Relaxed surfaces of Na3Si10Y8 (Pmmn)

Miller indices refer to the conventional cell with roughly a = 4.3 Å, b = 3.8 Å, c = 57.3 Å. A slab's termination, or an adsorbate's site, needn't be the most stable one. Unless it was free, the lattice is the bulk crystal's, which may come from another functional.

A (001) slab (6 Na, 20 Si and 16 Y atoms), relaxed in r2SCAN:
42
Lattice="3.8314 0 0 0 4.3358 0 0 0 70.391" pbc="T T F"
Na 0.958 3.252 7.585
Na 2.874 1.084 9.81
Si 0.958 3.252 10.743
Si 2.874 3.252 12.227
Y 0.958 1.084 12.811
Y 2.874 3.252 15.174
Si 0.958 1.084 15.854
Si 2.874 1.084 17.449
Y 0.958 3.252 18.131
Y 2.874 1.084 20.447
Si 0.958 3.252 21.127
Si 2.874 3.252 22.725
Y 0.958 1.084 23.405
Y 2.874 3.252 25.721
Si 0.958 1.084 26.402
Si 2.874 1.084 28.001
Y 0.958 3.252 28.67
Y 2.874 1.084 31.053
Si 0.958 3.252 31.63
Si 2.874 3.252 33.092
Na 0.958 1.084 34.155
Na 2.874 3.252 36.236
Si 0.958 1.084 37.299
Si 2.874 1.084 38.761
Y 0.958 3.252 39.338
Y 2.874 1.084 41.721
Si 0.958 3.252 42.39
Si 2.874 3.252 43.989
Y 0.958 1.084 44.67
Y 2.874 3.252 46.986
Si 0.958 1.084 47.666
Si 2.874 1.084 49.264
Y 0.958 3.252 49.944
Y 2.874 1.084 52.26
Si 0.958 3.252 52.942
Si 2.874 3.252 54.537
Y 0.958 1.084 55.217
Y 2.874 3.252 57.58
Si 0.958 1.084 58.164
Si 2.874 1.084 59.648
Na 0.958 3.252 60.581
Na 2.874 1.084 62.806

A (111) slab (24 Na, 80 Si and 64 Y atoms), relaxed in r2SCAN:
168
Lattice="5.7861 0 0 2.5371 57.5091 0 0 0 26.4139" pbc="T T F"
Si 2.039 35.049 7.601
Si 3.609 4.039 7.68
Y 0.727 4.544 7.733
Y 4.938 35.597 7.673
Y 2.125 37.889 7.833
Y 3.719 6.863 7.884
Si 0.88 7.549 7.93
Si 5.072 38.581 7.869
Si 3.806 14.319 8.332
Si 2.215 45.35 8.269
Y 0.878 15.033 8.413
Na 6.571 25.121 8.421
Y 5.072 46.066 8.351
Si 0.911 18.004 8.547
Y 2.181 48.305 8.49
Si 5.109 49.036 8.484
Y 3.77 17.273 8.554
Na 4.959 56.644 8.635
Na 3.61 27.465 8.719
Na 6.516 30.312 8.68
Na 5.189 1.242 8.787
Si 2.316 2.374 8.817
Si 3.656 24.436 8.769
Na 3.595 32.511 8.761
Si 6.501 33.408 8.755
Si 7.857 55.545 8.804
Si 3.657 39.99 9.246
Si 5.249 8.958 9.307
Y 6.541 40.709 9.415
Y 2.346 9.677 9.475
Si 2.376 12.724 9.517
Y 3.665 43.021 9.547
Si 6.57 43.756 9.457
Y 5.257 11.987 9.61
Si 5.276 19.421 9.927
Si 3.687 50.45 9.862
Y 6.592 51.166 10.023
Y 2.393 20.14 10.083
Y 3.648 53.545 10.112
Si 6.55 54.193 10.144
Y 5.222 22.499 10.206
Si 2.347 23.143 10.217
Si 5.279 34.702 10.448
Si 1.086 3.655 10.5
Y 2.371 35.313 10.487
Y 3.961 4.271 10.552
Y 1.082 6.636 10.722
Y 5.273 37.665 10.667
Si 2.397 38.358 10.704
Si 3.99 7.33 10.766
Si 5.294 45.189 11.117
Si 1.103 14.157 11.179
Y 3.983 14.859 11.219
Y 2.389 45.891 11.157
Y 5.282 48.151 11.294
Si 2.407 48.853 11.335
Y 1.088 17.121 11.355
Si 3.999 17.821 11.398
Na 6.789 27.59 11.536
Na 3.948 30.02 11.629
Si 5.172 55.515 11.626
Na 2.693 1.104 11.743
Si 6.802 24.496 11.691
Na 3.9 25.431 11.732
Na 6.891 32.232 11.739
Na 8.075 56.58 11.717
Si 4.01 33.16 11.799
Si 5.593 2.162 11.869
Si 2.698 8.829 12.237
Si 6.891 39.86 12.176
Y 4.002 40.544 12.195
Y 5.594 9.513 12.258
Y 6.901 42.846 12.329
Y 2.709 11.815 12.389
Si 4.002 43.522 12.395
Si 5.596 12.492 12.456
Si 6.899 50.373 12.812
Y 4.006 51.018 12.823
Si 2.705 19.34 12.87
Y 5.595 19.995 12.891
Y 2.689 22.363 13.05
Y 6.866 53.414 12.979
Si 3.963 53.96 13.019
Si 5.567 22.957 13.091
Si 2.756 34.552 13.323
Si 4.36 3.549 13.394
Y 1.457 4.095 13.435
Y 5.634 35.146 13.364
Y 2.728 37.514 13.523
Si 5.618 38.169 13.544
Y 4.318 6.491 13.591
Si 1.425 7.137 13.602
Si 4.321 13.987 14.019
Si 2.727 45.017 13.958
Y 5.614 45.694 14.025
Y 1.422 14.663 14.085
Y 4.321 16.965 14.219
Si 1.432 17.649 14.238
Y 2.729 47.996 14.156
Si 5.625 48.68 14.177
Si 2.73 55.347 14.545
Si 4.314 24.349 14.615
Na 0.249 0.929 14.697
Na 1.432 25.277 14.675
Na 4.423 32.078 14.682
Si 1.521 33.013 14.723
Na 5.631 56.405 14.671
Si 3.151 1.994 14.788
Na 4.375 27.49 14.785
Na 1.534 29.919 14.878
Si 4.324 39.688 15.016
Si 5.916 8.656 15.079
Y 3.041 9.358 15.119
Y 7.235 40.388 15.059
Y 4.34 42.65 15.195
Si 7.221 43.352 15.235
Y 5.934 11.618 15.257
Si 3.029 12.32 15.297
Si 4.334 50.179 15.648
Si 5.927 19.151 15.71
Y 3.05 19.844 15.747
Y 7.241 50.873 15.692
Y 5.952 22.196 15.927
Y 4.363 53.238 15.861
Si 7.237 53.854 15.914
Si 3.044 22.807 15.966
Si 5.976 34.366 16.197
Y 3.101 35.01 16.208
Si 1.773 3.316 16.269
Y 4.675 3.964 16.302
Y 5.93 37.369 16.331
Y 1.731 6.343 16.39
Si 3.047 38.089 16.487
Si 4.636 7.059 16.552
Y 3.067 45.522 16.804
Y 4.658 14.488 16.867
Si 5.947 44.785 16.897
Y 5.977 47.832 16.939
Si 1.753 13.753 16.957
Y 1.782 16.801 16.999
Si 3.074 48.551 17.107
Si 4.666 17.519 17.167
Si 0.466 1.964 17.609
Si 4.667 33.074 17.645
Si 6.007 55.135 17.597
Na 3.135 56.267 17.627
Si 1.822 24.101 17.659
Na 4.728 24.998 17.653
Na 1.807 27.197 17.734
Na 4.713 30.044 17.695
Na 3.364 0.866 17.779
Si 3.214 8.473 17.93
Y 6.142 9.204 17.923
Si 7.412 39.505 17.867
Y 4.553 40.236 17.86
Na 1.753 32.388 17.993
Y 7.445 42.476 18.001
Y 3.251 11.443 18.062
Si 6.109 12.159 18.144
Si 4.517 43.19 18.082
Si 3.251 18.928 18.545
Si 7.444 49.96 18.484
Y 4.605 50.646 18.53
Y 6.198 19.62 18.581
Y 3.385 21.912 18.741
Y 7.596 52.966 18.681
Si 4.714 53.471 18.733
Si 6.284 22.46 18.813

A (112) slab (24 Na, 80 Si and 64 Y atoms), relaxed in r2SCAN with the first 62 atoms held:
168
Lattice="5.7861 0 0 -0.712 57.7237 0 0 0 26.4931" pbc="T T F"
Y 5.252 12.164 11.109
Si 2.359 12.841 11.177
Na 3.628 27.98 11.247
Na 0.735 30.315 11.481
Si 2.003 45.454 11.552
Y 4.896 46.131 11.619
Si 1.091 3.834 11.719
Na 3.628 32.47 11.696
Y 3.984 4.412 11.777
Si 0.735 33.392 11.789
Y 2.003 48.436 11.85
Si 5.252 19.677 11.86
Y 2.359 20.348 11.927
Si 4.896 49.113 11.917
Y 1.091 6.782 12.014
Si 3.984 7.448 12.08
Y 5.252 22.7 12.162
Si 2.359 23.293 12.222
Si 3.628 40.066 12.456
Y 0.735 40.741 12.523
Si 2.003 55.772 12.583
Na 4.896 56.829 12.689
Si 1.091 14.286 12.764
Y 3.984 14.962 12.831
Y 3.628 43.047 12.754
Si 0.735 43.724 12.821
Na 2.715 1.18 12.896
Si 5.608 2.237 13.002
Y 1.091 17.269 13.062
Si 3.984 17.943 13.129
Si 5.252 34.717 13.364
Y 2.359 35.31 13.423
Si 3.628 50.562 13.505
Y 0.735 51.227 13.572
Si 2.715 8.896 13.668
Y 5.608 9.573 13.735
Y 5.252 37.661 13.658
Si 2.359 38.332 13.725
Si 1.091 24.617 13.797
Y 3.628 53.598 13.809
Na 3.984 25.539 13.889
Si 0.735 54.175 13.866
Y 2.715 11.878 13.966
Si 5.608 12.556 14.034
Na 1.091 27.694 14.104
Na 3.984 30.029 14.338
Si -0.534 45.168 14.409
Y 2.359 45.845 14.476
Si 4.34 3.549 14.576
Y 1.447 4.126 14.634
Na 1.091 32.185 14.553
Si 3.984 33.107 14.645
Si 2.715 19.391 14.717
Y -0.534 48.151 14.707
Y -0.178 20.063 14.784
Si 2.359 48.827 14.774
Y 4.34 6.497 14.871
Si 1.447 7.162 14.937
Y 2.715 22.414 15.019
Si -0.178 23.007 15.078
Si 1.091 39.781 15.313
Y 3.984 40.455 15.38
Na 3.358 25.664 7.736
Si 4.547 35.468 7.666
Y 1.66 36.008 7.762
Si 3.07 51.014 7.851
Y 0.12 51.696 7.917
Si 2.165 9.462 8.005
Si 0.45 24.885 7.954
Y 4.632 38.296 8.021
Y 5.031 10.17 8.132
Si 1.791 38.981 8.09
Y 2.909 54.018 8.123
Na 0.371 27.942 8.196
Si 0.004 54.529 8.151
Y 2.144 12.417 8.329
Si 5.069 13.145 8.36
Na 3.245 30.72 8.475
Na 0.322 32.873 8.71
Si 3.228 33.779 8.748
Si 4.687 45.674 8.715
Y 1.762 46.382 8.823
Si 3.567 4.257 8.897
Y 0.702 4.752 8.956
Si 2.172 19.872 9.034
Si 1.67 49.403 9
Y 5.045 20.574 9.1
Y 4.56 48.663 9.065
Y 3.648 7.096 9.194
Si 0.758 7.827 9.153
Y 2.029 22.892 9.318
Si 4.939 23.546 9.358
Si 0.382 40.326 9.536
Si 4.492 56.002 9.527
Y 3.261 41.033 9.733
Na 1.561 57.118 9.652
Si 3.65 14.529 9.806
Na 5.154 1.451 9.889
Si 3.279 44.056 9.876
Si 2.28 2.571 10.001
Y 0.747 15.241 10.014
Y 0.377 43.329 9.951
Si 0.752 18.27 10.189
Y 3.629 17.533 10.258
Si 2.001 34.992 10.495
Y 4.882 35.598 10.56
Si 0.402 50.805 10.682
Y 3.276 51.504 10.746
Si 5.273 9.175 10.847
Y 2 37.942 10.843
Y 2.361 9.878 10.915
Si 3.611 24.868 10.873
Na 0.715 25.78 10.949
Si 4.909 38.635 10.907
Y 0.361 53.878 10.953
Si 3.265 54.485 10.997
Si -0.457 55.492 15.488
Si 4.32 13.99 15.58
Y 1.437 14.697 15.649
Y 1.076 42.749 15.579
Si 3.954 43.457 15.642
Na 2.432 56.584 15.56
Na 0.239 0.89 15.788
Si 3.123 1.971 15.925
Y 4.332 16.963 15.877
Si 1.422 17.671 15.947
Si 2.684 34.392 16.207
Y -0.192 35.039 16.257
Y 3.943 50.935 16.389
Y 3.066 9.307 16.539
Y 2.667 37.398 16.496
Si 1.068 50.211 16.452
Si 0.158 8.564 16.613
Si -0.211 38.113 16.687
Y 1.069 53.308 16.677
Si 3.946 53.966 16.745
Y 0.16 11.601 16.772
Si 4.412 24.263 16.807
Na 1.528 25.174 16.843
Si 3.041 12.314 16.977
Na 4.385 27.303 17.105
Na 1.454 30.001 17.34
Si 2.661 44.846 17.339
Y -0.229 45.597 17.276
Si 1.74 3.249 17.445
Y 4.645 3.913 17.498
Y 2.584 47.883 17.498
Si 0.148 19.015 17.644
Y 3.046 19.746 17.596
Si 1.373 33.022 17.574
Si -0.339 48.603 17.614
Y 1.651 6.256 17.689
Si 4.518 6.958 17.763
Y 0.187 22.066 17.843
Na 4.251 32.257 17.804
Si 3.101 22.595 17.917
Si 4.158 39.485 18.136
Y 1.293 40.231 18.151
Si 2.623 55.123 18.255
Si 1.618 13.705 18.405
Y 4.545 14.424 18.442
Y 4.174 42.485 18.362
Si 1.247 43.194 18.475
Na -0.278 56.233 18.551
Si 0.428 1.843 18.728
Y 1.66 16.669 18.657
Na 3.319 0.67 18.772
Si 4.527 17.375 18.784

A (113) slab (24 Na, 80 Si and 64 Y atoms), relaxed in r2SCAN with the first 77 atoms held:
168
Lattice="5.7861 0 0 1.8251 58.0796 0 0 0 28.8194" pbc="T T F"
Y 1.091 17.305 11.913
Y 4.896 46.203 11.892
Si 3.984 17.975 12.013
Si 2.715 8.913 12.106
Y 5.608 9.585 12.207
Y 2.003 48.494 12.235
Si 4.896 49.167 12.336
Si 3.628 40.104 12.429
Y 6.521 40.775 12.529
Y 2.715 11.877 12.551
Si 4.34 3.527 12.75
Si 5.608 12.55 12.651
Y 1.447 4.101 12.836
Y 3.628 43.067 12.873
Si 1.091 24.608 13.008
Si 6.521 43.739 12.974
Na 3.984 25.524 13.146
Si 5.252 34.717 13.072
Y 4.34 6.457 13.189
Y 2.359 35.306 13.161
Si 1.447 7.118 13.289
Si 2.003 55.785 13.329
Na 1.091 27.667 13.467
Y 5.252 37.643 13.511
Na 4.896 56.836 13.486
Si 2.359 38.31 13.611
Si 2.715 19.344 13.67
Na 0.178 0.818 13.795
Y 5.608 20.011 13.77
Na 3.984 29.987 13.815
Si 3.071 1.868 13.953
Si 3.628 50.536 13.993
Y 2.715 22.348 14.121
Na 1.091 32.129 14.136
Y 6.521 51.197 14.092
Si 5.608 22.937 14.209
Si 4.34 13.914 14.308
Si 3.984 33.046 14.273
Y 1.447 14.587 14.408
Y 3.628 53.553 14.445
Si 6.521 54.127 14.532
Si 5.252 45.104 14.63
Y 2.359 45.777 14.731
Y 4.34 16.879 14.752
Si 5.964 8.487 14.945
Si 1.447 17.549 14.853
Y 3.071 9.159 15.046
Y 5.252 48.069 15.075
Si 2.359 48.741 15.175
Si 6.877 39.679 15.268
Y 5.964 11.451 15.39
Y 3.984 40.349 15.369
Si 3.071 12.124 15.491
Si 1.803 3.101 15.589
Y 4.696 3.675 15.675
Y 6.877 42.641 15.712
Si 4.34 24.182 15.847
Si 3.984 43.314 15.813
Si 2.715 34.291 15.912
Y 1.803 6.031 16.029
Na 1.447 25.099 15.985
Y 5.608 34.88 16
Si 4.696 6.693 16.128
Si 5.252 55.36 16.168
Na 4.34 27.241 16.306
Na 2.359 56.41 16.326
Y 2.715 37.217 16.351
Si 5.964 18.918 16.51
Si 5.608 37.884 16.451
Na 3.427 0.392 16.635
Y 3.071 19.585 16.61
Na 1.447 29.561 16.654
Si 0.534 1.443 16.792
Si 6.877 50.11 16.832
Y 3.984 50.771 16.932
Y 5.964 21.922 16.96
Na 4.34 31.704 16.975
Si 7.186 56.458 7.64
Na 4.299 57.641 7.653
Na 5.37 1.754 7.979
Si 2.473 2.878 8.316
Si 3.107 51.279 8.36
Y 5.97 51.972 8.474
Y 2.963 54.315 8.752
Si 5.869 54.984 8.838
Si 4.707 45.875 8.975
Y 1.784 46.573 9.128
Si 1.69 49.612 9.425
Y 4.578 48.852 9.463
Si 6.299 40.481 9.6
Y 3.381 41.18 9.754
Si 1.155 3.94 9.893
Na 0.829 25.565 9.902
Y 4.032 4.602 10.009
Si 3.712 24.774 10.074
Y 6.197 43.449 10.091
Si 3.303 44.193 10.054
Si 1.968 35.252 10.257
Y 1.242 6.923 10.408
Na 3.623 27.799 10.449
Y 4.878 35.78 10.354
Si 4.478 56.188 10.418
Si 4.135 7.63 10.515
Na 7.369 57.275 10.609
Y 2.011 38.084 10.715
Si 4.904 38.808 10.691
Na 6.47 30.513 10.838
Na 2.656 1.234 10.918
Si 5.392 19.667 10.863
Y 2.505 20.383 10.979
Si 5.557 2.326 11.053
Na 3.541 32.632 11.207
Si 6.193 50.939 11.186
Y 5.281 22.695 11.311
Si 6.442 33.537 11.289
Y 3.281 51.628 11.274
Si 2.403 23.367 11.394
Si 1.219 14.271 11.502
Y 4.101 14.967 11.63
Y 6.143 53.978 11.605
Si 3.24 54.55 11.686
Si 2.017 45.514 11.818
Si 1.782 13.478 17.144
Si 3.061 22.52 17.057
Si 1.458 32.654 17.181
Y 6.885 53.143 17.233
Y 4.673 14.146 17.252
Si 4.027 53.635 17.313
Y 5.581 45.411 17.514
Y 1.79 16.422 17.571
Si 2.688 44.661 17.554
Si 3.395 8.046 17.744
Si 4.674 17.125 17.661
Y 0.517 8.754 17.85
Y 2.609 47.69 17.846
Si 5.495 48.404 17.992
Y 1.417 39.996 18.145
Y 3.401 11.005 18.188
Si 4.303 39.24 18.185
Si 0.493 11.713 18.293
Si 5.087 2.758 18.393
Y 2.151 3.266 18.462
Y 4.207 42.279 18.496
Si 7.068 42.98 18.633
Y 5.016 5.611 18.831
Si 1.872 23.687 18.844
Si 5.911 33.903 18.755
Y 3.037 34.563 18.826
Na 4.775 24.589 18.919
Si 2.121 6.317 19.056
Y 5.807 36.878 19.157
Na 1.847 26.714 19.289
Si 2.892 37.581 19.266
Si 3.406 18.405 19.422
Y 6.299 19.128 19.401
Na 4.696 29.447 19.671
Y 3.436 21.436 19.766
Si 6.347 21.962 19.863
Y 2.1 13.761 20.032
Si 4.989 13.005 20.055
Si 4.603 32.478 20.057
Y 4.923 16.03 20.339
Na 1.701 31.697 20.252
Si 2.009 16.728 20.502
Si 0.709 7.632 20.562
Y 3.629 8.358 20.613
Y 0.72 10.594 20.954
Si 3.579 11.296 21.103

A (112) slab (24 Na, 80 Si and 64 Y atoms), relaxed in r2SCAN:
168
Lattice="5.7861 0 0 -0.712 57.7237 0 0 0 26.4939" pbc="T T F"
Na 0.431 33.574 7.447
Na 3.265 31.113 7.667
Si 3.59 4.214 7.851
Y 0.707 4.714 7.919
Si 4.777 45.734 7.922
Si 2.162 19.782 7.99
Si 3.295 34.066 7.956
Y 1.849 46.439 8.032
Y 3.696 7.032 8.143
Y 5.001 20.467 8.065
Si 0.856 7.715 8.212
Y 4.735 48.675 8.243
Y 2.025 22.761 8.252
Si 4.909 23.314 8.259
Si 1.875 49.407 8.26
Na 1.712 57 8.647
Si 0.557 40.377 8.749
Si 3.764 14.462 8.819
Si 4.612 55.899 8.78
Na 5.18 1.38 8.866
Si 2.303 2.51 8.93
Y 0.841 15.167 8.931
Y 3.423 41.092 8.87
Si 0.756 18.181 9.143
Y 0.463 43.36 9.123
Si 3.361 44.102 9.065
Y 3.646 17.442 9.202
Si 5.227 9.08 9.633
Si 3.591 24.769 9.644
Si 1.989 35.061 9.639
Y 4.862 35.696 9.739
Si 0.454 50.778 9.681
Y 2.322 9.794 9.823
Na 0.686 25.671 9.775
Na 3.603 27.873 9.883
Si 4.927 38.775 9.906
Y 3.358 51.488 9.866
Y 5.228 12.108 10.035
Si 2.343 12.84 9.957
Y 2.046 38.045 9.955
Y 0.407 53.863 10.031
Si 3.309 54.509 10.084
Na 0.642 30.457 10.329
Si 1.074 3.74 10.654
Y 3.947 4.351 10.727
Si 5.278 19.58 10.832
Na 3.554 32.587 10.772
Si 2.075 45.486 10.77
Y 4.952 46.186 10.83
Y 2.364 20.272 10.896
Si 0.666 33.491 10.885
Y 1.063 6.712 10.971
Si 3.97 7.404 11.038
Y 2.054 48.434 11.041
Y 5.254 22.624 11.069
Si 2.375 23.237 11.126
Si 4.963 49.138 11.104
Si 3.662 40.142 11.605
Si 1.93 55.783 11.606
Si 1.078 14.228 11.671
Y 3.966 14.928 11.727
Y 0.761 40.836 11.662
Na 4.83 56.841 11.727
Na 2.688 1.149 11.816
Y 3.673 43.116 11.907
Si 5.586 2.201 11.976
Y 1.085 17.197 11.972
Si 0.78 43.784 11.992
Si 3.98 17.878 12.058
Si 5.219 34.789 12.506
Si 2.677 8.856 12.555
Y 5.575 9.538 12.598
Y 2.34 35.388 12.556
Si 3.667 50.607 12.628
Si 1.108 24.55 12.698
Na 3.995 25.476 12.748
Y 5.254 37.751 12.749
Y 0.774 51.251 12.66
Y 2.683 11.835 12.803
Si 2.369 38.398 12.826
Si 5.575 12.506 12.891
Y 3.626 53.64 12.892
Si 0.723 54.185 12.951
Na 1.101 27.673 13.06
Na 3.973 30.05 13.434
Si 4.351 3.539 13.543
Y 1.448 4.084 13.602
Si -0.501 45.218 13.603
Si 2.706 19.325 13.668
Y -0.18 19.973 13.745
Na 1.079 32.247 13.746
Y 2.392 45.889 13.691
Y 4.3 6.473 13.834
Si 3.966 33.173 13.795
Si 1.407 7.117 13.865
Y 2.734 22.336 13.938
Y -0.501 48.186 13.896
Si 2.397 48.868 13.939
Si -0.144 22.935 13.988
Si 1.094 39.846 14.436
Si 4.294 13.939 14.502
Y 3.989 40.527 14.522
Si -0.512 55.522 14.518
Y 1.401 14.608 14.587
Na 2.386 56.574 14.678
Na 0.244 0.883 14.767
Y 4.313 16.888 14.832
Y 1.109 42.796 14.767
Si 3.996 43.496 14.823
Si 3.144 1.941 14.888
Si 1.412 17.581 14.889
Si 0.111 8.586 15.39
Si 2.699 34.487 15.368
Y -0.18 35.1 15.425
Y 3.02 9.289 15.453
Si 1.104 50.32 15.456
Y 4.011 51.012 15.523
Si 4.408 24.232 15.608
Y 2.71 37.452 15.597
Y 0.122 11.538 15.664
Si 3 12.237 15.724
Na 1.52 25.137 15.722
Si -0.204 38.143 15.662
Y 1.127 53.372 15.767
Si 4 53.983 15.839
Na 4.432 27.266 16.165
Si 1.765 3.214 16.41
Y 4.667 3.861 16.463
Y 3.028 19.679 16.538
Si 2.731 44.884 16.537
Y -0.154 45.615 16.459
Y 1.716 6.236 16.628
Si 0.147 18.948 16.588
Na 1.471 29.851 16.611
Na 4.389 32.053 16.719
Y 2.752 47.93 16.671
Si 4.62 6.946 16.813
Y 0.212 22.028 16.755
Si 3.085 22.663 16.855
Si 1.484 32.955 16.85
Si -0.153 48.644 16.861
Y 1.428 40.282 17.292
Si 1.713 13.622 17.429
Y 4.611 14.363 17.371
Si 4.318 39.542 17.351
Y 1.651 16.632 17.624
Y 4.233 42.556 17.563
Si 2.771 55.213 17.564
Na -0.106 56.344 17.628
Si 0.462 1.825 17.714
Si 4.517 17.347 17.745
Si 1.31 43.262 17.675
Na 3.362 0.724 17.847
Si 3.199 8.316 18.234
Si 0.165 34.41 18.235
Y 3.049 34.963 18.242
Y 0.339 9.049 18.251
Si 4.219 50.009 18.282
Y 0.073 37.256 18.429
Y 1.378 50.691 18.351
Y 3.225 11.285 18.462
Si 1.779 23.657 18.538
Si 2.913 37.941 18.504
Si 0.297 11.99 18.572
Y 4.367 53.01 18.575
Si 1.485 53.509 18.643
Na 1.81 26.611 18.827
Na 4.644 24.15 19.047

A (110) slab (24 Na, 80 Si and 64 Y atoms), relaxed in r2SCAN with the first 84 atoms held:
168
Lattice="5.7861 0 0 0 57.4374 0 0 0 25.3488" pbc="T T F"
Na 0.178 1.042 10.521
Si 3.071 2.105 10.521
Si 0.178 8.797 10.521
Y 3.071 9.477 10.521
Y 0.178 11.794 10.521
Si 3.071 12.475 10.521
Si 0.178 19.345 10.521
Y 3.071 20.019 10.521
Y 0.178 22.382 10.521
Si 3.071 22.978 10.521
Si 0.178 34.459 10.521
Y 3.071 35.055 10.521
Y 0.178 37.418 10.521
Si 3.071 38.093 10.521
Si 0.178 44.963 10.521
Y 3.071 45.643 10.521
Y 0.178 47.96 10.521
Si 3.071 48.64 10.521
Si 0.178 55.333 10.521
Na 3.071 56.395 10.521
Si 1.803 3.566 11.957
Y 4.696 4.147 11.957
Y 1.803 6.529 11.957
Si 4.696 7.198 11.957
Si 1.803 14.07 11.957
Y 4.696 14.75 11.957
Y 1.803 17.068 11.957
Si 4.696 17.746 11.957
Si 1.803 24.453 11.957
Na 4.696 25.379 11.957
Na 1.803 27.545 11.957
Na 4.696 29.892 11.957
Na 1.803 32.058 11.957
Si 4.696 32.985 11.957
Si 1.803 39.692 11.957
Y 4.696 40.37 11.957
Y 1.803 42.688 11.957
Si 4.696 43.367 11.957
Si 1.803 50.24 11.957
Y 4.696 50.908 11.957
Y 1.803 53.291 11.957
Si 4.696 53.871 11.957
Na 3.427 1.042 13.392
Si 0.534 2.105 13.392
Si 3.427 8.797 13.392
Y 0.534 9.477 13.392
Y 3.427 11.794 13.392
Si 0.534 12.475 13.392
Si 3.427 19.345 13.392
Y 0.534 20.019 13.392
Y 3.427 22.382 13.392
Si 0.534 22.978 13.392
Si 3.427 34.459 13.392
Y 0.534 35.055 13.392
Y 3.427 37.418 13.392
Si 0.534 38.093 13.392
Si 3.427 44.963 13.392
Y 0.534 45.643 13.392
Y 3.427 47.96 13.392
Si 0.534 48.64 13.392
Si 3.427 55.333 13.392
Na 0.534 56.395 13.392
Si 5.052 3.566 14.828
Y 2.159 4.147 14.828
Y 5.052 6.529 14.828
Si 2.159 7.198 14.828
Si 5.052 14.07 14.828
Y 2.159 14.75 14.828
Y 5.052 17.068 14.828
Si 2.159 17.746 14.828
Si 5.052 24.453 14.828
Na 2.159 25.379 14.828
Na 5.052 27.545 14.828
Na 2.159 29.892 14.828
Na 5.052 32.058 14.828
Si 2.159 32.985 14.828
Si 5.052 39.692 14.828
Y 2.159 40.37 14.828
Y 5.052 42.688 14.828
Si 2.159 43.367 14.828
Si 5.052 50.24 14.828
Y 2.159 50.908 14.828
Y 5.052 53.291 14.828
Si 2.159 53.871 14.828
Na 2.834 1.069 7.52
Na 5.727 56.369 7.52
Si 5.715 2.207 7.677
Si 2.894 8.764 7.682
Y 5.756 9.503 7.734
Y 2.857 11.763 7.729
Si 5.781 12.489 7.686
Si 2.857 19.251 7.692
Y 5.698 19.948 7.698
Y 2.727 22.255 7.686
Si 5.615 22.799 7.651
Si 2.722 34.638 7.651
Y 5.62 35.182 7.686
Y 2.805 37.489 7.698
Si 5.75 38.186 7.692
Si 2.888 44.949 7.686
Y 5.75 45.675 7.729
Y 2.863 47.934 7.734
Si 0.001 48.673 7.682
Si 2.822 55.23 7.677
Si 4.294 24.364 8.903
Na 1.391 25.279 8.949
Na 4.317 27.422 8.919
Na 1.424 30.015 8.919
Na 4.284 32.158 8.949
Si 1.401 33.073 8.903
Si 1.483 7.264 8.991
Si 4.359 14.014 8.988
Si 1.45 17.775 9.012
Si 4.343 39.662 9.012
Si 1.466 43.423 8.988
Si 4.377 50.173 8.991
Si 4.404 3.5 9.078
Y 1.497 4.146 9.083
Y 4.395 6.541 9.114
Y 1.454 14.746 9.129
Y 4.332 17.048 9.142
Y 1.439 40.39 9.142
Y 4.347 42.692 9.129
Y 1.502 50.897 9.114
Y 4.39 53.291 9.083
Si 1.511 53.937 9.078
Y 3.792 9.494 16.209
Y 0.886 11.795 16.218
Y 3.738 20.005 16.236
Y 0.876 22.375 16.239
Y 3.769 35.063 16.239
Y 0.845 37.432 16.236
Y 3.779 45.642 16.218
Y 0.899 47.944 16.209
Si 0.888 8.765 16.338
Si 3.751 23.022 16.255
Si 0.858 34.416 16.255
Si 3.781 48.673 16.338
Na 0.967 1.04 16.434
Si 3.831 2.171 16.433
Si 3.765 12.527 16.361
Si 0.86 19.276 16.357
Si 3.753 38.161 16.357
Si 0.872 44.91 16.361
Si 0.938 55.267 16.433
Na 3.86 56.397 16.434
Y 5.267 14.777 17.62
Y 2.371 17.037 17.615
Y 5.264 40.4 17.615
Y 2.374 42.66 17.62
Si 2.533 3.753 17.681
Y 5.417 4.261 17.659
Y 2.427 6.592 17.658
Si 5.267 7.286 17.655
Si 2.343 14.052 17.662
Si 5.233 17.774 17.667
Si 2.34 39.663 17.667
Si 5.236 43.385 17.662
Si 2.374 50.151 17.655
Y 5.32 50.845 17.658
Y 2.524 53.176 17.659
Si 5.426 53.684 17.681
Si 2.444 24.247 17.758
Na 2.516 27.283 17.81
Na 5.409 30.154 17.81
Si 5.337 33.19 17.758
Na 5.319 24.978 18.063
Na 2.426 32.459 18.063
